Relaxed structures from a DFT study of CH3Cl adsorbed on Si-terminated IrSi(011) (axes b < a < c)

They can include metastable forms and reference structures, such as a clean host or a free molecule. Learned potentials proposed many of the starting structures, and made any amorphous part.

A slab (CClH3Ir48Si48), relaxed in rev-vdW-DF2 with the first 48 atoms held:
101
Lattice="13.176 0 0 -5.5698 11.9409 0 0 0 25" pbc="T T F"
Si 6.923 2.416 6
Si -0.296 2.818 6
Si 2.237 5.401 6
Si 8.194 5.803 6
Si -2.449 8.386 6
Si 3.507 8.788 6
Si 6.04 11.371 6
Si -1.179 11.774 6
Ir 0.398 0.6 6.788
Ir 4.62 2.107 6.788
Ir 8.888 3.585 6.788
Ir -0.066 5.092 6.788
Ir 4.201 6.571 6.788
Ir 8.423 8.078 6.788
Ir -0.485 9.556 6.788
Ir 3.737 11.063 6.788
Ir 6.696 0.194 7.05
Ir 10.963 1.672 7.05
Ir 2.009 3.179 7.05
Ir 6.277 4.657 7.05
Ir -2.677 6.164 7.05
Ir 1.59 7.643 7.05
Ir 5.812 9.15 7.05
Ir -3.096 10.628 7.05
Si 2.703 0.961 7.837
Si 8.66 1.364 7.837
Si 11.193 3.947 7.837
Si 3.973 4.349 7.837
Si 6.506 6.932 7.837
Si -0.713 7.334 7.837
Si 1.82 9.917 7.837
Si 7.777 10.319 7.837
Si 12.434 0.724 8.916
Si 5.215 1.126 8.916
Si 7.747 3.709 8.916
Si 0.528 4.111 8.916
Si 3.061 6.694 8.916
Si 9.018 7.096 8.916
Si -1.625 9.68 8.916
Si 4.331 10.082 8.916
Ir 10.131 0.415 9.704
Ir 1.222 1.894 9.704
Ir 5.444 3.401 9.704
Ir 9.712 4.879 9.704
Ir 0.758 6.386 9.704
Ir 5.025 7.864 9.704
Ir -3.929 9.371 9.704
Ir 0.339 10.849 9.704
Ir 7.525 1.505 9.913
Ir -1.375 2.978 9.912
Ir 2.839 4.49 9.914
Ir 7.113 5.962 9.911
Ir -1.846 7.475 9.916
Ir 2.428 8.949 9.912
Ir 6.64 10.461 9.91
Ir -2.258 11.935 9.905
Si 3.513 2.274 10.748
Si 9.506 2.654 10.745
Si -1.173 5.259 10.748
Si 7.314 8.245 10.739
Si 0.136 8.624 10.743
Si 2.628 11.231 10.748
Si -4.552 11.609 10.739
Si 4.82 5.638 10.75
Si 0.123 2.158 11.885
Si 6.149 2.515 11.885
Si 8.611 5.14 11.882
Si 1.466 5.496 11.884
Si 3.922 8.126 11.885
Si -3.229 8.483 11.888
Si -0.763 11.115 11.88
Si 5.26 11.464 11.881
Ir 6.857 0.302 12.601
Ir 10.992 1.862 12.589
Ir 2.171 3.283 12.603
Ir 6.306 4.854 12.6
Ir -2.517 6.272 12.607
Ir 1.616 7.836 12.592
Ir 5.974 9.252 12.59
Ir -3.07 10.823 12.576
Ir 4.21 1.361 12.811
Ir 8.387 2.897 12.81
Ir -0.476 4.346 12.811
Ir 3.699 5.885 12.813
Ir 8.013 7.332 12.794
Ir -0.991 8.868 12.808
Ir 3.324 10.316 12.81
Ir 7.493 11.845 12.796
Si 9.111 0.659 13.415
Si 1.87 1.06 13.417
Si 4.425 3.644 13.413
Si 10.365 4.055 13.417
Si -0.26 6.63 13.414
Si 5.679 7.047 13.425
Si 8.215 9.621 13.438
Si 0.988 10.028 13.415
H -2.371 9.406 15.53
H -3.111 7.759 15.594
Cl 8.48 9.482 16.011
C -3.045 8.739 16.081
H -2.783 8.664 17.14

A slab (CClH3Ir48Si48), relaxed in rev-vdW-DF2 with the first 48 atoms held:
101
Lattice="13.176 0 0 -5.5698 11.9409 0 0 0 25" pbc="T T F"
Si 6.923 2.416 6
Si -0.296 2.818 6
Si 2.237 5.401 6
Si 8.194 5.803 6
Si -2.449 8.386 6
Si 3.507 8.788 6
Si 6.04 11.371 6
Si -1.179 11.774 6
Ir 0.398 0.6 6.788
Ir 4.62 2.107 6.788
Ir 8.888 3.585 6.788
Ir -0.066 5.092 6.788
Ir 4.201 6.571 6.788
Ir 8.423 8.078 6.788
Ir -0.485 9.556 6.788
Ir 3.737 11.063 6.788
Ir 6.696 0.194 7.05
Ir 10.963 1.672 7.05
Ir 2.009 3.179 7.05
Ir 6.277 4.657 7.05
Ir -2.677 6.164 7.05
Ir 1.59 7.643 7.05
Ir 5.812 9.15 7.05
Ir -3.096 10.628 7.05
Si 2.703 0.961 7.837
Si 8.66 1.364 7.837
Si 11.193 3.947 7.837
Si 3.973 4.349 7.837
Si 6.506 6.932 7.837
Si -0.713 7.334 7.837
Si 1.82 9.917 7.837
Si 7.777 10.319 7.837
Si 12.434 0.724 8.916
Si 5.215 1.126 8.916
Si 7.747 3.709 8.916
Si 0.528 4.111 8.916
Si 3.061 6.694 8.916
Si 9.018 7.096 8.916
Si -1.625 9.68 8.916
Si 4.331 10.082 8.916
Ir 10.131 0.415 9.704
Ir 1.222 1.894 9.704
Ir 5.444 3.401 9.704
Ir 9.712 4.879 9.704
Ir 0.758 6.386 9.704
Ir 5.025 7.864 9.704
Ir -3.929 9.371 9.704
Ir 0.339 10.849 9.704
Ir 7.524 1.506 9.91
Ir -1.374 2.979 9.905
Ir 2.838 4.49 9.913
Ir 7.115 5.963 9.912
Ir -1.847 7.475 9.914
Ir 2.427 8.947 9.912
Ir 6.643 10.461 9.916
Ir -2.258 11.934 9.912
Si 3.511 2.275 10.748
Si 9.508 2.653 10.739
Si -1.173 5.259 10.748
Si 4.82 5.639 10.745
Si 7.316 8.244 10.748
Si 2.628 11.23 10.739
Si -4.551 11.61 10.743
Si 0.134 8.623 10.75
Si 0.12 2.159 11.88
Si 6.143 2.508 11.881
Si 8.613 5.144 11.885
Si 1.463 5.5 11.885
Si 3.924 8.125 11.882
Si -3.221 8.481 11.884
Si -0.765 11.111 11.885
Si 5.261 11.469 11.888
Ir 6.857 0.296 12.589
Ir 10.989 1.867 12.576
Ir 2.171 3.287 12.601
Ir 6.305 4.848 12.589
Ir -2.516 6.268 12.603
Ir 1.619 7.839 12.6
Ir 5.973 9.257 12.607
Ir -3.07 10.821 12.593
Ir 4.207 1.361 12.811
Ir 8.376 2.889 12.796
Ir -0.477 4.347 12.811
Ir 3.7 5.882 12.81
Ir 8.013 7.331 12.811
Ir -0.988 8.871 12.813
Ir 3.327 10.317 12.794
Ir 7.498 11.853 12.808
Si 9.098 0.666 13.438
Si 1.871 1.073 13.415
Si 4.424 3.645 13.416
Si 10.36 4.045 13.418
Si -0.262 6.629 13.413
Si 5.678 7.04 13.416
Si 8.229 9.615 13.414
Si 0.992 10.033 13.425
H 11.69 0.387 15.545
H 5.325 10.707 15.577
Cl 9.364 0.534 16.011
C 5.419 11.675 16.08
H 5.671 11.575 17.14

A slab (CClH3Ir48Si48), relaxed in rev-vdW-DF2 with the first 48 atoms held:
101
Lattice="13.176 0 0 -5.5698 11.9409 0 0 0 25" pbc="T T F"
Si 6.923 2.416 6
Si -0.296 2.818 6
Si 2.237 5.401 6
Si 8.194 5.803 6
Si -2.449 8.386 6
Si 3.507 8.788 6
Si 6.04 11.371 6
Si -1.179 11.774 6
Ir 0.398 0.6 6.788
Ir 4.62 2.107 6.788
Ir 8.888 3.585 6.788
Ir -0.066 5.092 6.788
Ir 4.201 6.571 6.788
Ir 8.423 8.078 6.788
Ir -0.485 9.556 6.788
Ir 3.737 11.063 6.788
Ir 6.696 0.194 7.05
Ir 10.963 1.672 7.05
Ir 2.009 3.179 7.05
Ir 6.277 4.657 7.05
Ir -2.677 6.164 7.05
Ir 1.59 7.643 7.05
Ir 5.812 9.15 7.05
Ir -3.096 10.628 7.05
Si 2.703 0.961 7.837
Si 8.66 1.364 7.837
Si 11.193 3.947 7.837
Si 3.973 4.349 7.837
Si 6.506 6.932 7.837
Si -0.713 7.334 7.837
Si 1.82 9.917 7.837
Si 7.777 10.319 7.837
Si 12.434 0.724 8.916
Si 5.215 1.126 8.916
Si 7.747 3.709 8.916
Si 0.528 4.111 8.916
Si 3.061 6.694 8.916
Si 9.018 7.096 8.916
Si -1.625 9.68 8.916
Si 4.331 10.082 8.916
Ir 10.131 0.415 9.704
Ir 1.222 1.894 9.704
Ir 5.444 3.401 9.704
Ir 9.712 4.879 9.704
Ir 0.758 6.386 9.704
Ir 5.025 7.864 9.704
Ir -3.929 9.371 9.704
Ir 0.339 10.849 9.704
Ir 7.525 1.505 9.914
Ir -1.377 2.975 9.91
Ir 2.839 4.489 9.912
Ir 7.114 5.964 9.914
Ir -1.848 7.477 9.914
Ir 2.43 8.95 9.906
Ir 6.642 10.461 9.912
Ir -2.259 11.933 9.913
Si 3.514 2.274 10.748
Si 9.507 2.653 10.749
Si -1.171 5.257 10.74
Si 4.818 5.639 10.748
Si 7.314 8.246 10.747
Si 0.141 8.622 10.733
Si 2.63 11.23 10.748
Si -4.553 11.609 10.747
Si 0.12 2.156 11.882
Si 6.15 2.511 11.885
Si 8.604 5.139 11.884
Si 1.46 5.498 11.888
Si 3.922 8.128 11.882
Si -3.235 8.479 11.88
Si -0.762 11.116 11.884
Si 5.266 11.47 11.884
Ir 6.855 0.298 12.603
Ir 10.991 1.868 12.598
Ir 2.172 3.287 12.597
Ir 6.301 4.85 12.597
Ir -2.52 6.264 12.585
Ir 1.614 7.838 12.576
Ir 5.974 9.257 12.599
Ir -3.069 10.817 12.596
Ir 4.209 1.362 12.812
Ir 8.383 2.898 12.812
Ir -0.476 4.35 12.799
Ir 3.695 5.884 12.813
Ir 8.009 7.33 12.813
Ir -0.999 8.859 12.785
Ir 3.326 10.317 12.809
Ir 7.503 11.854 12.811
Si 9.111 0.658 13.413
Si 1.875 1.071 13.415
Si 4.423 3.646 13.418
Si 10.363 4.06 13.421
Si -0.271 6.634 13.434
Si 5.673 7.043 13.418
Si 8.224 9.615 13.419
Si 0.985 10.016 13.415
H -2.659 7.088 15.587
H -1.738 8.613 15.881
Cl -0.367 6.675 16.064
C -1.921 7.589 16.226
H -2.194 7.553 17.285

A slab (CClH3Ir48Si48), relaxed in rev-vdW-DF2 with the first 48 atoms held:
101
Lattice="13.176 0 0 -5.5698 11.9409 0 0 0 25" pbc="T T F"
Si 6.923 2.416 6
Si -0.296 2.818 6
Si 2.237 5.401 6
Si 8.194 5.803 6
Si -2.449 8.386 6
Si 3.507 8.788 6
Si 6.04 11.371 6
Si -1.179 11.774 6
Ir 0.398 0.6 6.788
Ir 4.62 2.107 6.788
Ir 8.888 3.585 6.788
Ir -0.066 5.092 6.788
Ir 4.201 6.571 6.788
Ir 8.423 8.078 6.788
Ir -0.485 9.556 6.788
Ir 3.737 11.063 6.788
Ir 6.696 0.194 7.05
Ir 10.963 1.672 7.05
Ir 2.009 3.179 7.05
Ir 6.277 4.657 7.05
Ir -2.677 6.164 7.05
Ir 1.59 7.643 7.05
Ir 5.812 9.15 7.05
Ir -3.096 10.628 7.05
Si 2.703 0.961 7.837
Si 8.66 1.364 7.837
Si 11.193 3.947 7.837
Si 3.973 4.349 7.837
Si 6.506 6.932 7.837
Si -0.713 7.334 7.837
Si 1.82 9.917 7.837
Si 7.777 10.319 7.837
Si 12.434 0.724 8.916
Si 5.215 1.126 8.916
Si 7.747 3.709 8.916
Si 0.528 4.111 8.916
Si 3.061 6.694 8.916
Si 9.018 7.096 8.916
Si -1.625 9.68 8.916
Si 4.331 10.082 8.916
Ir 10.131 0.415 9.704
Ir 1.222 1.894 9.704
Ir 5.444 3.401 9.704
Ir 9.712 4.879 9.704
Ir 0.758 6.386 9.704
Ir 5.025 7.864 9.704
Ir -3.929 9.371 9.704
Ir 0.339 10.849 9.704
Ir 7.527 1.505 9.916
Ir -1.375 2.978 9.912
Ir 2.837 4.491 9.91
Ir 7.115 5.965 9.905
Ir -1.848 7.476 9.913
Ir 2.428 8.948 9.912
Ir 6.642 10.46 9.914
Ir -2.259 11.932 9.912
Si 3.511 2.275 10.74
Si 9.509 2.654 10.743
Si -1.175 5.26 10.748
Si 4.822 5.638 10.739
Si 7.316 8.244 10.748
Si 0.133 8.624 10.745
Si 2.63 11.229 10.748
Si -4.553 11.608 10.75
Si 0.119 2.156 11.885
Si 6.144 2.513 11.889
Si 8.61 5.144 11.88
Si 1.456 5.494 11.881
Si 3.927 8.129 11.885
Si -3.224 8.486 11.885
Si -0.762 11.11 11.882
Si 5.269 11.466 11.883
Ir 6.856 0.301 12.606
Ir 10.989 1.866 12.592
Ir 2.171 3.281 12.59
Ir 6.303 4.853 12.576
Ir -2.515 6.272 12.601
Ir 1.619 7.833 12.589
Ir 5.974 9.254 12.603
Ir -3.067 10.824 12.601
Ir 4.21 1.362 12.794
Ir 8.382 2.897 12.808
Ir -0.479 4.346 12.811
Ir 3.69 5.875 12.796
Ir 8.013 7.332 12.811
Ir -0.986 8.867 12.81
Ir 3.327 10.317 12.811
Ir 7.502 11.856 12.814
Si 9.113 0.66 13.413
Si 1.876 1.077 13.425
Si 4.412 3.651 13.438
Si 10.361 4.058 13.415
Si -0.262 6.63 13.416
Si 5.674 7.031 13.418
Si 8.228 9.614 13.413
Si 0.992 10.025 13.416
H 7.011 3.39 15.55
H 6.227 1.763 15.573
Cl 4.683 3.519 16.012
C 6.313 2.73 16.08
H 6.563 2.626 17.14

A slab (CClH3Ir48Si48), relaxed in rev-vdW-DF2 with the first 48 atoms held:
101
Lattice="13.176 0 0 -5.5698 11.9409 0 0 0 25" pbc="T T F"
Si 6.923 2.416 6
Si -0.296 2.818 6
Si 2.237 5.401 6
Si 8.194 5.803 6
Si -2.449 8.386 6
Si 3.507 8.788 6
Si 6.04 11.371 6
Si -1.179 11.774 6
Ir 0.398 0.6 6.788
Ir 4.62 2.107 6.788
Ir 8.888 3.585 6.788
Ir -0.066 5.092 6.788
Ir 4.201 6.571 6.788
Ir 8.423 8.078 6.788
Ir -0.485 9.556 6.788
Ir 3.737 11.063 6.788
Ir 6.696 0.194 7.05
Ir 10.963 1.672 7.05
Ir 2.009 3.179 7.05
Ir 6.277 4.657 7.05
Ir -2.677 6.164 7.05
Ir 1.59 7.643 7.05
Ir 5.812 9.15 7.05
Ir -3.096 10.628 7.05
Si 2.703 0.961 7.837
Si 8.66 1.364 7.837
Si 11.193 3.947 7.837
Si 3.973 4.349 7.837
Si 6.506 6.932 7.837
Si -0.713 7.334 7.837
Si 1.82 9.917 7.837
Si 7.777 10.319 7.837
Si 12.434 0.724 8.916
Si 5.215 1.126 8.916
Si 7.747 3.709 8.916
Si 0.528 4.111 8.916
Si 3.061 6.694 8.916
Si 9.018 7.096 8.916
Si -1.625 9.68 8.916
Si 4.331 10.082 8.916
Ir 10.131 0.415 9.704
Ir 1.222 1.894 9.704
Ir 5.444 3.401 9.704
Ir 9.712 4.879 9.704
Ir 0.758 6.386 9.704
Ir 5.025 7.864 9.704
Ir -3.929 9.371 9.704
Ir 0.339 10.849 9.704
Ir 7.525 1.505 9.914
Ir -1.376 2.976 9.912
Ir 2.84 4.49 9.916
Ir 7.115 5.963 9.912
Ir -1.849 7.476 9.91
Ir 2.429 8.95 9.905
Ir 6.641 10.461 9.913
Ir -2.258 11.933 9.912
Si 3.513 2.274 10.748
Si -1.175 5.26 10.739
Si 4.822 5.639 10.743
Si 7.314 8.245 10.748
Si 0.135 8.624 10.739
Si 2.63 11.23 10.748
Si -4.553 11.609 10.745
Si 9.507 2.653 10.75
Si 0.121 2.154 11.882
Si 6.152 2.51 11.884
Si 8.608 5.141 11.885
Si 1.458 5.498 11.888
Si 3.923 8.13 11.88
Si -3.23 8.479 11.881
Si -0.76 11.114 11.885
Si 5.266 11.471 11.885
Ir 6.857 0.298 12.603
Ir 10.992 1.868 12.6
Ir 2.17 3.286 12.606
Ir 6.302 4.851 12.592
Ir -2.515 6.266 12.589
Ir 1.616 7.837 12.576
Ir 5.974 9.257 12.601
Ir -3.068 10.818 12.589
Ir 4.21 1.361 12.811
Ir 8.385 2.9 12.813
Ir -0.477 4.346 12.794
Ir 3.695 5.882 12.808
Ir 8.01 7.331 12.81
Ir -0.997 8.859 12.796
Ir 3.326 10.317 12.811
Ir 7.503 11.852 12.81
Si 9.111 0.658 13.413
Si 1.875 1.069 13.416
Si 4.426 3.645 13.413
Si 10.365 4.062 13.425
Si -0.275 6.636 13.438
Si 5.674 7.043 13.415
Si 8.227 9.615 13.416
Si 0.987 10.015 13.418
H 2.322 6.369 15.546
H 1.537 4.742 15.565
Cl -0.006 6.497 16.011
C 1.625 5.708 16.075
H 1.876 5.601 17.134
